Relaxed structures: C2/c VS4(010) on P21/m HfSe3(001)

1 cell of VS4(010) on 4 of HfSe3(001), with [001] along [1-10]; the film is strained by +4.3% and −3.6% in the plane and +0.6% along its normal. The learned potential PET-MAD placed the film on the substrate, for up to three pairs of terminations. DFT then relaxed up to 6 Å on each side of the interface, with the rest of the substrate held and the rest of the film rigid, and the same atoms of each slab alone.

The interface (24 Hf, 80 S, 72 Se and 20 V atoms), relaxed in r2SCAN+rVV10:
196
Lattice="3.723 5.3766 0 -11.1691 5.3766 0 0 0 67.2" pbc="T T F"
Se -2.799 2.143 7.414
Se 0.925 2.143 7.414
Se -10.237 5.163 7.393
Se -6.514 5.163 7.393
Se -2.791 5.163 7.393
Se 0.932 5.163 7.393
Se -6.522 7.519 7.414
Se -2.798 7.519 7.414
Hf -0.933 0.96 9.014
Hf -8.38 6.336 9.014
Hf -4.657 6.336 9.014
Hf -0.933 6.336 9.014
Se -4.654 3.65 10.004
Se -0.93 3.65 10.004
Se -8.377 9.026 10.004
Se -4.654 9.026 10.004
Se -10.24 6.333 10.984
Se -6.516 6.333 10.984
Se -2.793 6.333 10.984
Se 0.93 6.333 10.984
Hf -6.515 3.645 11.971
Hf -2.792 3.645 11.971
Hf 0.931 3.645 11.971
Hf -6.515 9.022 11.971
Se -4.654 2.452 13.569
Se -0.931 2.452 13.569
Se -8.377 4.816 13.601
Se -4.654 4.816 13.601
Se -0.931 4.816 13.601
Se 2.792 4.816 13.601
Se -8.377 7.828 13.569
Se -4.654 7.828 13.569
Se -6.515 3.378 16.844
Se -2.792 3.378 16.844
Se 0.931 3.378 16.844
Se -10.238 6.39 16.811
Se -6.515 6.39 16.811
Se -2.792 6.39 16.811
Se 0.931 6.39 16.811
Se -6.515 8.754 16.844
Hf -0.931 2.184 18.441
Hf -8.377 7.561 18.441
Hf -4.654 7.561 18.441
Hf -0.931 7.561 18.441
Se -8.377 4.875 19.42
Se -4.654 4.875 19.42
Se -0.931 4.875 19.42
Se 2.792 4.875 19.42
Se -2.792 2.185 20.408
Se 0.931 2.185 20.408
Se -6.515 7.561 20.408
Se -2.792 7.561 20.408
Hf -6.515 4.876 21.387
Hf -2.792 4.876 21.387
Hf 0.931 4.876 21.387
Hf -6.515 10.253 21.387
Se -0.931 0.67 23.016
Se -4.654 3.683 22.984
Se -0.931 3.683 22.984
Se -8.377 6.047 23.016
Se -4.654 6.047 23.016
Se -0.931 6.047 23.016
Se -8.377 9.059 22.984
Se -4.654 9.059 22.984
Se -2.792 2.244 26.227
Se 0.931 2.244 26.227
Se -6.515 7.621 26.227
Se -2.792 7.621 26.227
Se -6.515 4.609 26.259
Se -2.792 4.609 26.259
Se 0.931 4.609 26.259
Se -6.515 9.985 26.259
Hf -4.654 3.415 27.856
Hf -0.931 3.415 27.856
Hf -8.377 8.792 27.856
Hf -4.654 8.792 27.856
Se -0.926 0.724 28.849
Se -8.384 6.107 28.849
Se -4.659 6.116 28.826
Se -0.918 6.109 28.823
Se -6.517 3.422 29.821
Se -2.79 3.412 29.816
Se 0.933 3.408 29.832
Se -6.516 8.789 29.835
Hf -10.239 6.093 30.822
Hf -6.514 6.111 30.801
Hf -2.778 6.135 30.768
Hf 0.926 6.097 30.805
Se -4.603 4.874 32.27
Se -0.96 4.898 32.331
Se -0.954 1.885 32.437
Se -8.346 4.884 32.395
Se 2.788 4.896 32.426
Se -8.391 7.249 32.485
Se -4.662 7.233 32.487
Se -0.933 7.26 32.477
S 0.12 3.417 35.131
S -5.86 5.581 35.169
S -2.315 5.947 35.946
S -3.431 3.063 35.961
S -9.212 5.858 36.042
S -7.684 8.524 36.031
S -6.478 4.182 36.498
S 0.742 4.829 36.45
V 1.217 2.557 37.037
V -1.345 3.787 36.974
V -4.385 5.231 36.996
V -6.951 6.46 37.058
S -0.866 1.528 37.544
S -4.868 7.491 37.557
S -3.607 3.167 37.969
S -2.108 5.861 37.952
S -7.874 8.648 38.038
S -9.036 5.76 38.051
S -0.24 2.908 38.898
S -5.49 6.119 38.922
S 1.518 5.658 40.362
S -3.657 8.791 40.359
S -9.822 5.999 41.213
S -7.206 8.438 41.215
S -4.028 3.171 41.282
S -1.829 5.885 41.295
S 0.963 4.222 41.687
S -6.82 4.846 41.686
V 3.014 5.262 42.212
V -5.152 9.182 42.214
V 0.434 6.496 42.295
V -2.568 7.949 42.29
S -1.232 2.162 42.812
S -4.624 6.909 42.809
S -9.611 5.861 43.216
S -7.421 8.58 43.218
S -4.236 3.316 43.285
S -1.621 5.751 43.299
S 1.927 6.116 44.146
S -4.06 8.335 44.139
S 0.066 3.415 45.608
S -5.928 5.658 45.611
S -3.483 3.061 46.464
S -9.275 5.886 46.544
S -2.376 5.999 46.462
S -7.751 8.548 46.531
S -6.483 4.222 46.936
S 0.626 4.846 46.935
V 1.155 2.572 47.539
V -1.429 3.806 47.463
V -4.432 5.262 47.461
V -7.013 6.496 47.544
S -0.901 1.532 48.058
S -4.955 7.538 48.06
S -3.698 3.204 48.466
S -9.067 5.751 48.548
S -2.165 5.861 48.465
S -7.959 8.693 48.534
S -0.337 2.958 49.387
S -5.519 6.116 49.395
S 1.518 5.658 50.859
S -3.657 8.791 50.857
S -9.822 5.999 51.711
S -7.206 8.438 51.712
S -4.028 3.171 51.78
S -1.829 5.885 51.792
S 0.963 4.222 52.185
S -6.82 4.846 52.184
V 3.014 5.262 52.71
V -5.152 9.182 52.711
V 0.434 6.496 52.793
V -2.568 7.949 52.787
S -1.232 2.162 53.309
S -4.624 6.909 53.307
S -9.611 5.861 53.714
S -7.421 8.58 53.715
S -4.236 3.316 53.783
S -1.621 5.751 53.797
S 1.927 6.116 54.644
S -4.06 8.335 54.636
S 0.017 3.452 56.053
S -5.886 5.625 56.055
S -3.484 3.09 56.933
S -2.386 5.994 56.929
S -9.286 5.889 56.971
S -7.749 8.573 56.968
S -6.511 4.237 57.404
S 0.644 4.843 57.396
V -1.424 3.812 57.942
V -4.446 5.275 57.943
V 1.138 2.579 57.968
V -7.008 6.505 57.968
S -4.93 7.542 58.549
S -0.937 1.544 58.552
S -3.703 3.208 58.943
S -2.163 5.879 58.938
S -9.072 5.777 58.981
S -7.965 8.683 58.976
S -0.274 2.946 59.861
S -5.59 6.146 59.864

The strained slab of C2/c VS4(010) alone (80 S and 20 V atoms), relaxed in r2SCAN+rVV10:
100
Lattice="3.723 5.3766 0 -11.1691 5.3766 0 0 0 38.4" pbc="T T F"
S -0.064 3.503 6.829
S -5.905 5.673 6.825
S -3.549 3.141 7.713
S -9.328 5.935 7.732
S -2.42 6.026 7.726
S -7.813 8.613 7.742
S -6.575 4.279 8.138
S 0.602 4.889 8.152
V 1.08 2.627 8.732
V -1.471 3.853 8.723
V -4.503 5.309 8.72
V -7.053 6.538 8.729
S -0.992 1.586 9.263
S -4.982 7.576 9.269
S -3.751 3.236 9.715
S -9.136 5.822 9.733
S -2.226 5.92 9.729
S -8.008 8.714 9.743
S -0.346 2.953 10.621
S -5.63 6.2 10.618
S 1.492 5.683 12.062
S -3.683 8.817 12.059
S -9.848 6.024 12.913
S -7.232 8.463 12.915
S -4.054 3.196 12.982
S -1.855 5.911 12.995
S 0.937 4.247 13.387
S -6.846 4.872 13.386
V 2.988 5.288 13.912
V -5.177 9.208 13.914
V 0.408 6.521 13.995
V -2.594 7.974 13.99
S -1.258 2.187 14.511
S -4.65 6.934 14.509
S -9.637 5.886 14.916
S -7.447 8.605 14.918
S -4.262 3.341 14.985
S -1.647 5.776 14.999
S 1.902 6.141 15.846
S -4.085 8.36 15.838
S 0.04 3.44 17.308
S -5.954 5.683 17.311
S -3.509 3.086 18.163
S -9.301 5.911 18.244
S -2.401 6.024 18.162
S -7.777 8.573 18.231
S -6.509 4.247 18.636
S 0.6 4.872 18.635
V 1.129 2.597 19.238
V -1.454 3.831 19.163
V -4.458 5.288 19.161
V -7.038 6.521 19.244
S -0.927 1.557 19.758
S -4.981 7.563 19.76
S -3.724 3.229 20.166
S -9.093 5.776 20.248
S -2.191 5.886 20.165
S -7.985 8.718 20.234
S -0.362 2.983 21.087
S -5.545 6.141 21.095
S 1.492 5.683 22.559
S -3.683 8.817 22.557
S -9.848 6.024 23.411
S -7.232 8.463 23.412
S -4.054 3.196 23.48
S -1.855 5.911 23.492
S 0.937 4.247 23.885
S -6.846 4.872 23.884
V 2.988 5.288 24.41
V -5.177 9.208 24.411
V 0.408 6.521 24.492
V -2.594 7.974 24.487
S -1.258 2.187 25.009
S -4.65 6.934 25.006
S -9.637 5.886 25.413
S -7.447 8.605 25.415
S -4.262 3.341 25.483
S -1.647 5.776 25.496
S 1.902 6.141 26.344
S -4.085 8.36 26.336
S -0.009 3.477 27.752
S -5.912 5.65 27.755
S -3.51 3.115 28.633
S -2.412 6.02 28.629
S -9.312 5.915 28.671
S -7.774 8.598 28.668
S -6.536 4.262 29.104
S 0.619 4.868 29.096
V -1.449 3.837 29.642
V -4.472 5.3 29.643
V 1.112 2.604 29.668
V -7.033 6.53 29.668
S -4.955 7.567 30.249
S -0.962 1.569 30.252
S -3.729 3.233 30.642
S -2.189 5.904 30.637
S -9.098 5.802 30.681
S -7.991 8.708 30.675
S -0.3 2.972 31.561
S -5.616 6.172 31.564
